Relaxed structures from a DFT study of an O vacancy near the interface of amorphous Al2O3 on amorphous In3GaZn2O8

They can include metastable forms and reference structures, such as a clean host or a free molecule. Learned potentials proposed many of the starting structures, and made any amorphous part.

A periodic cell (Al52Ga10In30O157Zn20), relaxed in r2SCAN:
269
Lattice="11 0 0 0 11 0 0 0 26.1985" pbc="T T T"
O 7.53 9.485 0.229
O 0.33 10.076 0.189
In 8.182 3.561 0.406
O 5.388 7.137 0.351
In 2.525 3.718 0.635
Zn 3.627 0.323 0.75
Zn 6.974 0.285 0.767
O 9.162 5.236 0.943
Ga 5.668 5.294 0.97
O 5.991 3.249 1.081
In 3.389 7.452 1.115
O 1.262 7.74 1.144
In 9.389 9.114 1.089
O 3.808 5.217 1.385
In 0.064 6.005 1.444
O 9.152 2.25 1.648
Zn 0.026 2.361 1.652
O 3.257 9.665 1.714
O 3.276 2.022 1.872
Zn 1.318 9.746 1.971
O 5.851 0.15 2.339
O 0.996 3.952 2.257
O 9.453 7.483 2.385
O 8.855 10.543 2.54
O 0.849 0.756 2.586
O 6.486 5.727 2.634
In 5.33 2.142 2.731
Zn 8.422 5.747 2.698
O 3.91 7.257 3.152
Zn 4.104 5.196 3.403
Ga 2.341 1.525 3.463
Zn 8.865 2.74 3.49
Ga 10.285 0.041 3.599
O 0.569 6.484 3.599
O 0.241 9.411 3.644
In 4.236 9.447 3.577
O 7.148 1.986 3.887
O 9.41 4.527 3.981
O 4.714 3.532 4.14
Ga 10.205 7.712 4.101
O 6.139 8.942 4.14
In 7.242 10.723 4.09
O 3.586 0.384 4.256
In 0.627 4.406 4.324
Zn 2.297 7.102 4.328
In 6.384 6.908 4.55
O 10.04 1.554 4.569
O 2.642 5.263 4.815
O 1.78 2.561 4.881
O 8.527 7.14 4.966
O 2.909 8.724 5.218
Zn 1.143 9.483 5.433
O 8.915 10.204 5.456
In 6.308 2.924 5.566
O 6.829 5.033 5.647
O 10.837 8.067 5.898
Zn 4.36 0.514 6.032
O 6.399 0.496 5.967
In 8.941 5.013 6.055
In 3.129 3.88 6.207
O 5.112 6.938 6.242
O 0.084 4.859 6.306
In 9.121 1.086 6.432
Zn 1.182 1.54 6.501
O 4.551 2.388 6.596
O 8.097 2.995 6.731
In 8.873 8.42 6.753
O 1.128 10.627 6.939
Zn 0.356 6.563 7.127
In 3.838 8.258 7.12
Zn 5.846 5.507 7.305
O 10.599 2.058 7.412
O 4.334 10.314 7.619
O 2.149 2.763 7.732
O 9.322 6.464 7.663
O 1.739 7.761 7.92
O 7.174 8.751 7.881
In 6.473 10.769 7.988
O 4.179 4.682 8.087
Ga 0.882 9.454 8.317
O 8.376 0.606 8.379
In 4.034 2.523 8.692
In 7.75 2.807 8.82
O 6.832 4.901 8.938
O 5.95 1.664 8.991
In 0.374 2.991 9.03
O 10.161 9.204 9.012
O 4.372 7.984 9.2
Zn 8.654 5.7 9.309
O 9.461 3.922 9.691
In 6.59 7.986 9.731
In 4.001 10.092 9.826
Zn 2.281 7.513 9.86
O 1.876 9.639 9.895
In 4.815 5.235 10.05
O 3.303 1.089 10.062
In 9.283 0.079 10.185
O 6.171 10.022 10.226
O 10.905 1.328 10.323
O 1.835 3.667 10.355
Zn 1.518 0.433 10.64
O 8.516 7.196 10.642
Ga 10.15 8.114 10.6
O 0.512 6.9 10.653
O 4.667 3.272 10.773
O 7.981 1.757 10.895
Zn 5.984 1.775 11.032
O 3.196 6.293 11.101
O 5.978 6.53 11.219
Ga 3.024 2.695 11.519
In 9.1 3.248 11.726
In 1.394 5.231 11.705
O 9.797 9.612 11.726
O 3.924 9.465 11.983
Zn 5.937 10.098 12.22
O 2.22 1.175 12.386
In 4.498 7.441 12.379
O 10.871 3.717 12.529
Zn 7.747 6.624 12.466
O 5.528 0.87 12.673
O 7.798 4.621 12.669
O 2.763 3.987 12.837
O 6.443 8.401 12.965
O 10.245 0.931 13.366
Ga 10.46 9.994 13.451
Ga 0.96 1.615 13.619
O 0.848 8.76 13.58
In 2.746 9.913 13.612
O 0.799 5.853 13.723
O 3.241 7.598 14.013
O 5.374 3.329 14.07
Al 6.998 3.961 14.084
Al 0.054 4.334 14.156
O 8.626 7.111 14.313
Ga 5.959 1.464 14.357
O 7.696 2.332 14.367
Al 1.469 7.3 14.361
Zn 3.665 4.068 14.455
O 1.387 0.106 14.671
O 1.023 2.997 14.796
In 7.372 8.79 14.775
O 9.367 10.006 14.96
O 6.593 10.752 15.119
In 9.217 1.278 15.239
O 9.656 4.432 15.185
O 6.954 5.252 15.315
Al 8.635 5.847 15.542
O 3.123 9.482 15.718
O 3.963 5.829 15.874
Al 3.657 7.72 15.911
O 5.636 7.694 15.963
O 1.808 6.966 16.058
O 5.262 1.572 16.151
O 3.011 3.593 16.339
Al 1.848 10.59 16.349
Al 5.638 5.842 16.418
Al 1.278 2.707 16.593
O 10.469 2.168 16.704
Al 2.34 5.335 16.693
O 8.133 8.572 16.825
Al 9.44 9.765 16.769
Al 6.262 0.253 16.851
O 2.11 1.208 16.954
O 0.698 4.432 17.036
O 0.231 9.93 17.024
O 8.355 0.259 17.064
Al 4.51 2.89 17.069
Al 9.845 3.86 17.106
O 5.636 4.218 17.34
O 8.837 5.401 17.297
O 8.135 3.034 17.505
Al 6.52 8.247 17.527
O 5.518 9.82 17.533
O 6.575 6.409 17.932
O 3.769 7.793 17.871
Al 7.299 4.554 17.954
O 2.562 10.281 18.238
Al 8.107 1.512 18.331
Al 4.061 9.428 18.404
O 2.52 5.431 18.46
O 6.438 1.052 18.603
O 4.061 2.152 18.577
Al 0.831 9.709 18.73
Al 2.494 1.192 18.805
O 1.397 2.682 18.807
O 10.145 3.624 19.047
Al 1.072 4.482 19.044
Al 2.714 7.043 19.081
O 1.296 8.075 19.227
O 10.095 9.223 19.25
O 6.739 8.462 19.295
O 0.01 5.85 19.434
Al 10.847 2.014 19.531
O 0.751 0.338 19.553
O 9.271 1.081 19.556
Al 7.175 6.761 19.67
O 7.531 4.746 19.751
Al 5.107 1.57 19.892
Al 9.422 5.089 19.927
Al 10.592 7.518 19.903
O 8.88 6.853 20.031
O 4.458 9.406 20.149
Al 9.397 10.455 20.287
O 3.337 0.842 20.462
Al 6.252 9.714 20.466
O 3.452 6.799 20.678
O 5.925 2.854 20.928
O 1.76 4.375 20.9
O 5.945 6.329 20.882
O 7.921 10.055 21.021
O 5.806 0.403 21.107
O 0.354 2.005 21.276
Al 6.156 4.597 21.261
Al 0.852 0.288 21.466
O 1.857 9.822 21.461
Al 3.587 10.321 21.459
O 9.823 4.663 21.601
O 0.048 7.481 21.632
Al 2.873 5.49 21.682
Al 4.865 7.48 21.755
O 10.297 10.524 21.766
O 6.122 8.757 22.05
Al 1.299 3.165 22.096
Al 6.554 1.667 22.231
O 4.307 4.568 22.219
Al 1.585 8.203 22.385
Al 0.042 5.809 22.513
O 3.501 8.496 22.588
O 8.177 2.341 22.674
Al 7.546 9.586 22.677
O 7.151 4.87 22.782
O 1.823 6.371 22.803
O 2.679 2.436 22.973
Al 8.809 4.173 22.979
O 3.986 10.995 23.158
O 0.986 0.445 23.387
O 0.593 4.12 23.35
Al 10.402 10.052 23.447
O 6.984 0.104 23.477
Al 4.102 3.342 23.459
O 5.018 6.737 23.535
O 8.948 8.938 23.503
O 5.544 2.327 23.608
O 9.695 5.91 23.72
Al 2.625 0.869 23.818
O 0.684 8.853 23.863
Al 6.437 5.84 24.103
Al 4.045 8.075 24.217
Al 8.595 1.625 24.261
Al 5.378 10.913 24.282
Al 9.156 7.397 24.424
O 9.824 0.383 24.579
O 9.335 3.39 24.602
O 7.43 7.169 24.771
O 5.305 9.209 24.809
Al 0.061 3.856 24.991
O 3.952 3.385 25.235
O 2.732 8.021 25.332
Al 0.539 0.608 25.372
O 6.394 4.664 25.423
O 2.36 0.56 25.491
Al 5.647 2.628 25.527
O 7.427 1.839 25.588
Al 0.939 8.415 25.627
O 5.156 0.82 25.785
O 10.188 7.78 25.78
Al 6.468 8.281 25.795
O 0.497 2.336 25.861
O 0.983 4.981 25.973

A periodic cell (Al52Ga10In30O157Zn20, charge +2), relaxed in HSE06:
269
Lattice="11 0 0 0 11 0 0 0 26.1985" pbc="T T T"
O 0.313 10.051 0.212
O 7.518 9.454 0.261
In 8.221 3.519 0.399
O 5.402 7.135 0.372
In 2.554 3.722 0.637
Zn 6.897 0.232 0.749
Zn 3.604 0.322 0.742
O 9.181 5.184 0.992
Ga 5.691 5.297 0.972
O 6.028 3.247 1.096
In 3.412 7.45 1.107
O 1.283 7.707 1.141
In 9.375 9.092 1.077
O 3.834 5.204 1.398
In 0.066 5.998 1.417
Zn 0.059 2.385 1.621
O 9.188 2.245 1.682
O 3.261 9.66 1.737
O 3.301 2.019 1.898
Zn 1.322 9.713 1.959
O 1.032 3.954 2.279
O 5.859 0.147 2.393
O 9.473 7.473 2.381
O 0.872 0.774 2.583
O 8.868 10.486 2.583
In 5.371 2.144 2.72
O 6.494 5.738 2.659
Zn 8.436 5.731 2.713
O 3.917 7.252 3.148
Zn 4.088 5.145 3.396
Ga 10.329 0.068 3.521
Ga 2.36 1.528 3.475
Zn 8.885 2.703 3.515
O 0.571 6.482 3.607
In 4.23 9.439 3.581
O 0.256 9.424 3.656
O 7.16 1.968 3.919
O 9.421 4.495 4.007
O 4.724 3.487 4.147
Ga 10.212 7.721 4.085
In 7.251 10.71 4.113
O 6.113 8.95 4.187
O 3.525 0.332 4.301
In 0.633 4.42 4.319
Zn 2.311 7.076 4.298
In 6.376 6.904 4.526
O 10.031 1.478 4.609
O 2.659 5.24 4.839
O 1.769 2.556 4.894
O 8.506 7.129 4.939
O 2.901 8.684 5.234
Zn 1.143 9.469 5.446
In 6.304 2.896 5.575
O 6.834 5.003 5.64
O 8.81 10.185 5.568
O 10.787 8.084 5.891
Zn 4.369 0.499 6.033
O 6.388 0.512 5.994
In 8.935 4.992 6.041
In 3.108 3.84 6.212
O 5.146 6.933 6.233
O 0.072 4.877 6.291
In 9.12 1.064 6.467
Zn 1.143 1.556 6.522
O 4.539 2.38 6.609
In 8.81 8.383 6.716
O 8.079 2.974 6.753
O 1.103 10.634 6.94
Zn 0.326 6.587 7.092
In 3.854 8.232 7.091
Zn 5.841 5.469 7.278
O 10.568 2.091 7.439
O 9.282 6.454 7.638
O 4.378 10.255 7.591
O 2.137 2.77 7.762
O 1.716 7.78 7.901
O 7.19 8.745 7.93
In 6.485 10.761 7.99
O 4.17 4.67 8.069
Ga 0.872 9.478 8.325
O 8.37 0.597 8.415
In 4.031 2.494 8.695
In 7.753 2.803 8.829
O 6.806 4.909 8.933
O 5.971 1.681 9.001
O 10.163 9.245 9.038
In 0.368 2.993 9.06
O 4.399 7.938 9.143
Zn 8.625 5.7 9.291
O 9.431 3.926 9.69
In 6.568 7.979 9.739
Zn 2.194 7.535 9.845
In 4.008 10.015 9.787
O 3.387 0.975 9.949
O 1.884 9.623 9.887
In 4.741 5.258 10.004
In 9.328 0.126 10.191
O 6.139 9.985 10.23
O 10.978 1.291 10.277
O 1.765 3.78 10.377
Zn 1.637 0.489 10.628
O 8.458 7.207 10.626
Ga 10.078 8.149 10.59
O 4.591 3.291 10.736
O 0.429 6.939 10.651
O 8.003 1.786 10.893
Zn 5.937 1.748 11.023
O 3.136 6.336 11.044
O 5.906 6.532 11.165
Ga 2.971 2.932 11.594
In 9.044 3.315 11.74
In 1.303 5.334 11.739
O 9.732 9.633 11.72
O 3.903 9.429 11.988
Zn 5.907 10.053 12.237
O 2.239 1.384 12.309
In 4.448 7.402 12.364
O 10.808 3.807 12.511
Zn 7.697 6.634 12.504
O 5.583 0.84 12.663
O 7.722 4.631 12.665
O 2.791 4.233 12.869
O 6.392 8.342 12.981
O 10.343 0.877 13.427
Ga 10.412 9.959 13.452
O 0.829 8.776 13.635
Ga 1.044 1.582 13.654
O 0.706 5.901 13.74
In 2.797 9.786 13.674
O 5.36 3.29 14.047
O 3.213 7.558 14.005
Al 6.979 3.934 14.101
Al 0.033 4.34 14.165
O 7.704 2.307 14.34
O 8.573 7.099 14.325
Ga 5.963 1.437 14.362
Al 1.436 7.296 14.412
Zn 3.696 4.11 14.502
O 1.631 0.143 14.654
O 1.041 3.014 14.766
In 7.315 8.758 14.814
O 9.329 9.994 14.951
O 6.55 10.714 15.119
In 9.219 1.273 15.244
O 9.629 4.417 15.176
O 6.93 5.226 15.318
Al 8.609 5.823 15.549
O 3.131 9.41 15.752
O 3.967 5.802 15.894
Al 3.652 7.671 15.968
O 5.631 7.666 15.987
O 1.818 6.93 16.08
O 5.279 1.563 16.154
O 3.017 3.574 16.351
Al 1.898 10.581 16.371
Al 5.641 5.818 16.454
Al 1.276 2.703 16.586
O 10.471 2.171 16.665
Al 2.337 5.303 16.728
O 8.12 8.569 16.831
Al 9.434 9.756 16.766
Al 6.257 0.231 16.863
O 8.35 0.258 17.042
O 2.092 1.205 16.976
O 0.697 4.415 17.03
O 0.238 9.928 16.991
Al 4.516 2.865 17.088
Al 9.843 3.847 17.119
O 8.829 5.382 17.294
O 5.642 4.196 17.355
O 8.142 3.018 17.516
O 5.517 9.796 17.547
Al 6.52 8.227 17.556
O 6.579 6.389 17.948
O 3.771 7.761 17.899
Al 7.305 4.533 17.975
O 2.566 10.262 18.223
Al 8.106 1.493 18.332
Al 4.06 9.403 18.42
O 2.513 5.411 18.483
O 6.441 1.029 18.607
O 4.063 2.123 18.586
Al 0.825 9.694 18.71
Al 2.487 1.181 18.821
O 1.394 2.671 18.827
O 10.148 3.609 19.052
Al 1.071 4.461 19.074
Al 2.706 7.021 19.108
O 1.294 8.067 19.228
O 10.093 9.209 19.225
O 6.733 8.434 19.316
O 0.013 5.832 19.447
O 9.282 1.056 19.54
Al 10.85 1.997 19.544
O 0.76 0.316 19.552
Al 7.179 6.736 19.691
O 7.535 4.733 19.765
Al 5.104 1.548 19.904
Al 9.425 5.076 19.94
Al 10.596 7.502 19.905
O 8.887 6.835 20.031
O 4.459 9.392 20.159
Al 9.4 10.432 20.278
O 3.339 0.821 20.467
Al 6.251 9.697 20.477
O 3.453 6.777 20.698
O 5.916 2.84 20.944
O 1.764 4.361 20.921
O 5.95 6.308 20.905
O 7.923 10.043 21.019
O 5.808 0.389 21.121
O 0.364 1.978 21.283
Al 6.156 4.579 21.284
Al 0.852 0.262 21.459
O 1.863 9.808 21.483
Al 3.59 10.305 21.465
O 9.823 4.646 21.611
O 0.054 7.463 21.633
Al 2.875 5.473 21.709
Al 4.87 7.466 21.767
O 10.3 10.497 21.757
Al 1.303 3.142 22.103
O 6.124 8.751 22.061
Al 6.554 1.659 22.233
O 4.305 4.551 22.259
Al 1.586 8.182 22.39
Al 0.046 5.79 22.511
O 3.502 8.479 22.592
O 8.172 2.331 22.686
Al 7.553 9.578 22.674
O 7.153 4.847 22.803
O 1.818 6.357 22.819
O 2.672 2.412 23
Al 8.815 4.157 22.991
O 3.984 10.977 23.168
O 0.969 0.418 23.399
O 0.595 4.099 23.353
Al 10.405 10.034 23.438
O 7.004 0.097 23.491
Al 4.1 3.309 23.478
O 8.949 8.923 23.507
O 5.539 2.286 23.632
O 5.027 6.737 23.558
O 9.705 5.891 23.728
Al 2.611 0.834 23.817
O 0.68 8.831 23.874
Al 6.442 5.827 24.111
Al 4.051 8.082 24.217
Al 8.575 1.583 24.255
Al 5.384 10.921 24.274
Al 9.168 7.382 24.416
O 9.815 0.354 24.583
O 9.339 3.367 24.617
O 7.444 7.15 24.78
O 5.312 9.213 24.816
Al 0.071 3.819 24.983
O 3.967 3.359 25.261
O 2.748 8.024 25.347
Al 0.526 0.578 25.359
O 6.4 4.663 25.446
O 2.346 0.522 25.491
Al 5.667 2.62 25.538
O 7.431 1.825 25.602
Al 0.942 8.398 25.625
O 5.169 0.8 25.811
O 10.191 7.755 25.791
Al 6.471 8.263 25.777
O 0.501 2.304 25.857
O 0.987 4.928 25.993

A periodic cell (Al52Ga10In30O157Zn20, charge +1, net moment 1 μB), relaxed in HSE06:
269
Lattice="11 0 0 0 11 0 0 0 26.1985" pbc="T T T"
O 7.539 9.468 0.248
O 0.336 10.061 0.208
In 8.245 3.526 0.408
O 5.526 7.179 0.605
In 2.585 3.745 0.66
Zn 6.934 0.23 0.799
Zn 3.611 0.33 0.774
O 9.245 5.169 1.034
Ga 5.741 5.3 1.05
O 6.003 3.2 1.142
In 3.462 7.459 1.101
O 1.311 7.708 1.142
In 9.381 9.083 1.082
O 3.87 5.216 1.421
In 0.105 6.004 1.428
Zn 0.061 2.416 1.615
O 9.19 2.252 1.713
O 3.273 9.665 1.752
O 3.308 2.027 1.921
Zn 1.335 9.703 1.953
O 1.053 3.972 2.281
O 5.862 0.126 2.428
O 9.462 7.485 2.412
O 0.869 0.788 2.567
O 8.859 10.489 2.581
Zn 8.466 5.725 2.732
In 5.367 2.125 2.769
O 6.526 5.666 2.76
O 3.908 7.252 3.16
Zn 4.115 5.157 3.422
Ga 10.335 0.081 3.488
Ga 2.353 1.525 3.473
Zn 8.879 2.694 3.545
O 0.568 6.492 3.625
O 0.253 9.432 3.644
In 4.251 9.426 3.589
O 7.164 1.948 3.958
O 9.435 4.481 4.031
Ga 10.2 7.726 4.12
In 7.251 10.682 4.144
O 4.725 3.489 4.184
O 6.127 8.917 4.199
O 3.506 0.322 4.303
In 0.642 4.424 4.319
Zn 2.315 7.083 4.306
O 10.033 1.45 4.621
In 6.415 6.891 4.591
O 1.765 2.562 4.881
O 2.666 5.251 4.851
O 8.53 7.119 5.006
O 2.94 8.679 5.248
Zn 1.179 9.469 5.394
In 6.303 2.877 5.613
O 8.783 10.142 5.611
O 6.84 4.985 5.695
O 10.82 8.089 5.908
Zn 4.319 0.501 6.049
O 6.331 0.472 5.99
In 8.946 4.971 6.058
In 3.104 3.846 6.216
O 0.093 4.837 6.299
O 5.185 6.952 6.308
In 9.12 1.02 6.474
Zn 1.147 1.552 6.494
O 4.52 2.382 6.624
O 8.099 2.926 6.757
In 8.852 8.38 6.832
O 1.183 10.627 6.888
Zn 0.356 6.558 7.071
In 3.872 8.248 7.135
Zn 5.833 5.446 7.324
O 10.586 1.968 7.479
O 4.311 10.29 7.64
O 2.117 2.77 7.741
O 9.321 6.404 7.653
O 1.773 7.742 7.868
O 7.172 8.746 8.011
In 6.434 10.744 7.992
O 4.151 4.688 8.11
Ga 0.916 9.44 8.231
O 8.344 0.538 8.408
In 3.987 2.518 8.708
In 7.758 2.735 8.846
O 10.172 9.135 8.83
O 5.927 1.659 8.937
O 6.808 4.785 8.936
In 0.337 2.931 9.084
O 4.342 8.024 9.245
Zn 8.626 5.555 9.258
O 9.423 3.793 9.707
Zn 2.259 7.474 9.808
O 1.837 9.627 9.838
In 6.527 8.107 9.871
In 3.957 10.101 9.855
O 3.26 1.074 10.077
In 4.832 5.165 10.069
In 9.242 0.025 10.19
O 6.057 10.125 10.293
O 10.844 1.26 10.356
O 1.807 3.598 10.375
O 8.472 7.154 10.437
Ga 10.127 8.007 10.35
O 0.501 6.845 10.57
Zn 1.473 0.382 10.668
O 4.627 3.223 10.723
O 7.948 1.639 10.894
Zn 5.957 1.664 10.945
O 3.179 6.261 11.059
O 5.952 6.513 11.158
Ga 3.003 2.631 11.548
O 9.775 9.451 11.549
In 1.406 5.183 11.718
In 9.167 2.949 11.878
O 3.739 9.534 12.026
Zn 7.832 6.402 12.183
In 4.388 7.48 12.29
O 2.075 1.168 12.389
O 10.8 3.959 12.421
O 7.895 4.527 12.608
O 5.346 1.173 12.709
Zn 5.634 10.296 12.662
O 2.864 3.967 12.818
O 6.162 8.454 12.798
O 9.976 1.398 13.313
Ga 9.955 8.924 13.335
Ga 0.776 1.552 13.617
O 8.737 7.522 13.626
O 0.739 8.55 13.607
In 2.478 9.86 13.591
O 0.902 5.754 13.769
O 3.224 7.527 14.003
Al 10.916 4.365 14.119
Ga 5.914 1.997 14.226
O 5.632 3.83 14.245
Al 7.46 4.222 14.288
Zn 3.779 4.321 14.39
Al 1.499 7.189 14.421
O 7.706 2.437 14.513
In 7.127 8.513 14.601
O 1.269 0.106 14.684
O 0.891 3.014 14.724
O 6.439 10.474 14.686
O 9.429 9.899 14.86
O 9.434 4.691 15.001
In 9.142 1.084 15.228
O 7.17 5.685 15.341
O 3.061 9.452 15.641
O 4 5.812 15.886
Al 8.821 6.112 15.947
Al 3.64 7.696 15.907
O 5.608 7.699 15.947
O 5.256 1.548 15.957
O 1.845 6.903 16.11
Al 6.183 0.06 16.312
O 3.008 3.558 16.255
Al 9.836 8.984 16.333
Al 1.841 10.581 16.325
Al 5.7 5.84 16.399
Al 1.192 2.687 16.472
O 8.217 8.149 16.579
O 10.367 2.128 16.653
Al 2.332 5.241 16.686
O 7.877 0.349 16.827
O 2.037 1.215 16.929
Al 4.524 2.865 16.963
O 0.312 9.751 16.973
O 0.648 4.345 17.053
O 5.703 4.185 17.226
Al 9.768 3.643 17.386
O 5.534 9.819 17.382
O 8.847 5.207 17.49
Al 6.558 8.228 17.491
O 8.028 2.906 17.813
O 3.792 7.807 17.835
O 6.562 6.411 17.969
Al 7.244 4.473 18.105
O 2.607 10.298 18.19
Al 7.923 1.256 18.357
O 2.525 5.367 18.432
Al 4.106 9.445 18.352
O 4.193 2.068 18.474
Al 0.845 9.665 18.713
Al 2.525 1.195 18.75
O 1.422 2.636 18.871
Al 2.695 7.006 18.975
O 6.458 0.636 19.145
Al 1.096 4.424 19.089
O 10.171 3.541 19.176
O 1.323 8.045 19.187
O 6.837 8.56 19.226
O 10.15 9.141 19.282
O 9.336 0.931 19.374
O 0.018 5.802 19.437
O 0.802 0.261 19.571
Al 10.88 1.913 19.568
Al 7.196 6.82 19.706
O 7.483 4.792 19.858
Al 10.644 7.481 19.921
Al 5.074 1.584 19.978
Al 9.42 5.081 19.965
O 8.907 6.848 20.038
O 4.525 9.398 20.125
Al 6.371 10.024 20.284
Al 9.476 10.403 20.273
O 3.348 0.921 20.412
O 3.43 6.819 20.555
O 1.813 4.38 20.917
O 5.915 6.428 20.885
O 5.91 2.874 20.975
O 7.961 10.255 21.056
O 0.42 1.947 21.301
Al 6.113 4.671 21.339
Al 4.816 7.804 21.313
O 5.563 0.406 21.374
Al 0.944 0.236 21.492
O 2.064 9.863 21.545
Al 3.784 10.521 21.486
O 9.828 4.669 21.633
O 0.133 7.464 21.629
Al 2.93 5.546 21.665
O 10.401 10.445 21.745
O 6.157 8.836 21.938
Al 1.355 3.149 22.097
O 4.341 4.606 22.217
Al 6.503 1.712 22.315
Al 1.676 8.199 22.397
Al 0.094 5.794 22.53
O 3.608 8.317 22.582
Al 7.533 9.621 22.646
O 8.158 2.331 22.702
O 7.162 4.885 22.838
O 1.869 6.355 22.816
O 2.737 2.452 23.016
Al 8.811 4.149 22.992
O 0.622 4.094 23.346
O 3.966 10.956 23.287
O 1.008 0.445 23.435
Al 10.415 10.018 23.437
Al 4.126 3.423 23.523
O 8.943 8.928 23.463
O 6.998 0.112 23.55
O 5.566 2.41 23.69
O 9.77 5.915 23.75
Al 2.636 0.892 23.885
O 0.713 8.834 23.863
O 4.971 6.466 24.066
Al 6.512 5.784 24.241
Al 4.101 7.928 24.216
Al 8.556 1.558 24.267
Al 5.392 10.824 24.34
Al 9.2 7.405 24.409
O 9.819 0.343 24.564
O 9.338 3.381 24.61
O 7.51 7.138 24.837
O 5.346 9.12 24.808
Al 0.072 3.836 24.976
O 3.994 3.393 25.305
Al 0.523 0.595 25.36
O 2.778 8.054 25.352
O 2.34 0.611 25.556
O 7.451 1.806 25.644
Al 5.675 2.591 25.591
O 6.573 4.64 25.59
Al 0.978 8.412 25.625
O 5.18 0.77 25.83
O 10.218 7.787 25.787
Al 6.5 8.226 25.818
O 0.445 2.315 25.856
O 1.014 4.926 25.99
